Relaxed crystal structures

LuTaO4 (C2/c), relaxed in PBE:
{"group": "C2/c", "cell": {"a": 6.974, "b": 10.964, "c": 5.287, "beta": 133.7}, "sites": [["Lu", "4e", 0, 0.6186, 0.25], ["Ta", "4e", 0, 0.1471, 0.25], ["O", "8f", 0.2507, 0.0399, 0.3406], ["O", "8f", 0.2803, 0.2821, 0.2834]]}

Hf2Ta2O9 (P-1), relaxed in PBE:
{"group": "P-1", "cell": {"a": 5.094, "b": 5.771, "c": 5.591, "alpha": 86.8, "beta": 107.61, "gamma": 91.03}, "sites": [["Ta", "2i", 0.2178, 0.0874, 0.2745], ["Hf", "2i", 0.26, 0.4056, 0.7527], ["O", "1b", 0, 0, 0.5], ["O", "2i", 0.105, 0.4051, 0.3547], ["O", "2i", 0.0243, 0.1834, 0.9134], ["O", "2i", 0.499, 0.8398, 0.359], ["O", "2i", 0.5044, 0.6882, 0.8549]]}

Lu4Ta2O11 (P2), relaxed in PBE:
{"group": "P2", "cell": {"a": 8.239, "b": 5.463, "c": 5.307, "beta": 111.2}, "sites": [["Ta", "1a", 0, 0.302, 0], ["Ta", "1b", 0, 0.6922, 0.5], ["Lu", "2e", 0.3324, 0.7834, 0.1263], ["Lu", "2e", 0.326, 0.2208, 0.6604], ["O", "2e", 0.1413, 0.4437, 0.8105], ["O", "2e", 0.1748, 0.5707, 0.3423], ["O", "2e", 0.1643, 0.0901, 0.2263], ["O", "2e", 0.1584, 0.926, 0.7254], ["O", "1c", 0.5, 0.027, 0], ["O", "1c", 0.5, 0.519, 0], ["O", "1d", 0.5, -0.0158, 0.5]]}

LuTaO4 (P21), relaxed in PBE:
{"group": "P2_1", "cell": {"a": 5.352, "b": 5.127, "c": 5.038, "beta": 89.37}, "sites": [["Ta", "2a", 0.0332, 0.25, 0.2797], ["Lu", "2a", 0.4708, 0.77, 0.262], ["O", "2a", 0.3625, 0.1725, 0.1179], ["O", "2a", 0.1157, 0.6292, 0.0417], ["O", "2a", 0.2137, 0.0092, 0.5565], ["O", "2a", 0.2346, 0.5131, 0.5345]]}
